Relaxed structures: P-62m CaP(10-10) on F-43m AlP(110)

1 cell of CaP(10-10) on 2 of AlP(110), with [0001] along [001]; the film is strained by +1.3% and −4.2% in the plane and +0.8% along its normal. The learned potential PET-MAD placed the film on the substrate, for up to three pairs of terminations. DFT then relaxed up to 6 Å on each side of the interface, with the rest of the substrate held and the rest of the film rigid, and the same atoms of each slab alone.

The interface (20 Al, 24 Ca and 44 P atoms), relaxed in r2SCAN+rVV10:
88
Lattice="0 5.4636 0 -7.7267 0 0 0 0 57.6" pbc="T T F"
P -3.868 1.223 6.587
P -0.005 1.223 6.587
Al -5.799 2.326 7.195
Al -1.936 2.326 7.195
Al -3.864 0.003 8.61
Al -0.001 0.003 8.61
P -5.797 4.099 8.704
P -1.934 4.099 8.704
P -3.863 1.342 10.603
P 0 1.342 10.603
Al -5.794 2.717 10.642
Al -1.93 2.717 10.642
Al -3.863 0 12.55
Al 0 0 12.55
P -5.795 4.098 12.55
P -1.932 4.098 12.55
P -3.863 1.366 14.481
P 0 1.366 14.481
Al -5.795 2.732 14.481
Al -1.932 2.732 14.481
Al -3.863 0 16.413
Al 0 0 16.413
P -5.795 4.098 16.413
P -1.932 4.098 16.413
P -3.863 1.366 18.345
P 0 1.366 18.345
Al -5.795 2.732 18.345
Al -1.932 2.732 18.345
Al -3.854 5.428 20.226
Al -0.007 0.019 20.316
P -5.812 4.085 20.277
P -1.911 4.074 20.296
P -3.84 1.423 22.101
Al -5.84 2.684 22.203
P -0.007 1.287 22.34
Al -1.874 2.739 22.279
Al -3.878 5.044 23.457
P -5.734 3.926 24.161
P -1.998 4.024 24.278
Al -7.683 5.298 24.322
Ca -2.139 2.149 26.514
P -7.583 0.457 26.625
Ca -5.043 4.68 26.793
P -7.6 3.696 26.974
P -3.737 0.932 28.742
P -3.724 3.161 28.82
Ca -6.45 2.043 28.882
Ca -1.366 4.812 28.956
Ca -4.953 4.78 30.908
P -7.588 0.462 31.084
P -7.6 3.635 31.121
Ca -2.375 2.055 31.193
Ca -6.241 2.055 33.152
P -3.729 0.464 33.278
P -3.746 3.649 33.28
Ca -1.09 4.78 33.415
P -7.623 0.936 35.499
Ca -2.596 2.06 35.5
P -7.578 3.178 35.498
Ca -5.179 4.802 35.499
Ca -1.09 4.781 37.583
P -3.73 0.463 37.72
P -3.747 3.647 37.718
Ca -6.242 2.054 37.846
Ca -2.377 2.055 39.81
P -7.593 0.464 39.936
P -7.61 3.649 39.938
Ca -4.953 4.78 40.073
P -3.76 0.936 42.157
Ca -6.46 2.06 42.158
P -3.715 3.178 42.157
Ca -1.316 4.802 42.157
Ca -4.953 4.781 44.241
P -7.593 0.463 44.378
P -7.61 3.647 44.376
Ca -2.378 2.054 44.504
Ca -6.241 2.055 46.468
P -3.729 0.464 46.594
P -3.746 3.649 46.596
Ca -1.099 4.784 46.73
Ca -2.63 2.056 48.809
Ca -5.196 4.787 48.756
P -7.612 0.933 48.887
P -7.617 3.177 48.883
Ca -1.265 4.786 50.812
P -3.762 0.432 50.949
Ca -5.952 2.06 51.022
P -3.765 3.693 50.962

The strained slab of P-62m CaP(10-10) alone (24 Ca and 24 P atoms), relaxed in r2SCAN+rVV10:
48
Lattice="0 5.4636 0 -7.7267 0 0 0 0 38.4" pbc="T T F"
Ca -2.08 2.039 7.018
P -7.628 0.422 7.064
P -7.624 3.651 7.075
Ca -5.164 4.771 7.244
P -3.743 0.92 9.15
P -3.742 3.159 9.149
Ca -6.506 2.037 9.21
Ca -1.301 4.771 9.265
Ca -4.956 4.771 11.282
P -7.596 0.451 11.468
Ca -2.371 2.039 11.548
P -7.597 3.623 11.467
Ca -6.241 2.039 13.514
P -3.73 0.448 13.64
P -3.747 3.633 13.642
Ca -1.091 4.764 13.777
P -7.624 0.921 15.861
Ca -2.597 2.045 15.862
P -7.579 3.163 15.861
Ca -5.18 4.787 15.861
Ca -1.09 4.766 17.945
P -3.73 0.447 18.082
P -3.747 3.631 18.08
Ca -6.242 2.038 18.208
Ca -2.378 2.039 20.172
P -7.593 0.448 20.298
P -7.61 3.633 20.3
Ca -4.954 4.764 20.435
P -3.761 0.921 22.519
Ca -6.46 2.045 22.52
P -3.715 3.163 22.519
Ca -1.317 4.787 22.519
Ca -4.954 4.766 24.603
P -7.594 0.447 24.741
P -7.611 3.631 24.738
Ca -2.379 2.038 24.866
Ca -6.241 2.039 26.83
P -3.73 0.448 26.956
P -3.747 3.633 26.958
Ca -1.1 4.769 27.092
Ca -5.197 4.772 29.118
P -7.613 0.918 29.249
Ca -2.63 2.04 29.171
P -7.617 3.161 29.245
Ca -1.266 4.77 31.175
P -3.763 0.417 31.312
P -3.766 3.677 31.325
Ca -5.952 2.044 31.385
